Relaxed point defects in HfTi2N4 (Cmcm)

Each is one defect in a periodic cell, named by the atoms that it adds and removes. Nearby atoms may have rearranged, and its site needn't be the most stable one. Unless it was free, the lattice is the bulk crystal's, which may come from another functional.

One interstitial Be atom (BeHf10N40Ti20), relaxed in r2SCAN with the lattice free:
71
Lattice="7.4143 -4.8716 0 14.8286 0 0 0 0 9.9994" pbc="T T T"
N 10.381 -4.856 0.106
Ti 4.424 -1.282 0.719
Ti 7.393 -1.252 0.702
Ti 10.381 -1.279 0.72
Ti 13.37 -1.252 0.702
Ti 16.339 -1.282 0.719
N 5.927 -2.634 1.18
N 8.892 -2.625 1.187
N 11.87 -2.625 1.187
N 14.836 -2.634 1.18
N 17.796 -2.635 1.187
Hf 10.381 -3.796 2.494
Hf 7.406 -3.709 2.494
Hf 13.357 -3.709 2.494
Hf 16.309 -3.727 2.494
Hf 19.282 -3.727 2.494
N 1.449 -0.414 2.494
N 4.485 -0.414 2.494
N 7.414 -0.399 2.494
N 10.381 -0.421 2.494
N 13.348 -0.399 2.494
N 5.927 -2.634 3.809
N 8.892 -2.625 3.802
N 11.87 -2.625 3.802
N 14.836 -2.634 3.809
N 17.796 -2.635 3.802
Ti 4.424 -1.282 4.27
Ti 7.393 -1.252 4.286
Ti 10.381 -1.279 4.269
Ti 13.37 -1.252 4.286
Ti 16.339 -1.282 4.27
N 10.381 -4.856 4.883
N 7.416 -4.869 5.006
N 13.347 -4.869 5.006
N 8.907 -0.013 5.009
N 11.855 -0.013 5.009
Ti 8.812 -3.585 5.573
Ti 11.95 -3.585 5.573
Ti 5.9 -3.56 5.707
Ti 14.863 -3.56 5.707
Ti 17.796 -3.643 5.679
N 10.381 -2.298 6.219
N 4.451 -2.238 6.18
N 7.401 -2.235 6.176
N 13.362 -2.235 6.176
N 16.312 -2.238 6.18
N 14.817 -4.462 7.494
N 17.796 -4.466 7.494
N 20.774 -4.462 7.494
N 9.008 -4.431 7.494
N 11.755 -4.431 7.494
Be 10.381 -3.447 7.494
Hf 2.967 -1.268 7.494
Hf 5.903 -1.092 7.494
Hf 8.868 -1.11 7.494
Hf 11.895 -1.11 7.494
Hf 14.86 -1.092 7.494
N 10.381 -2.298 8.769
N 4.451 -2.238 8.809
N 7.401 -2.235 8.812
N 13.362 -2.235 8.812
N 16.312 -2.238 8.809
Ti 5.9 -3.56 9.281
Ti 14.863 -3.56 9.281
Ti 17.796 -3.643 9.309
Ti 8.812 -3.585 9.415
Ti 11.95 -3.585 9.415
N 7.416 -4.869 9.982
N 13.347 -4.869 9.982
N 8.907 -0.013 9.98
N 11.855 -0.013 9.98
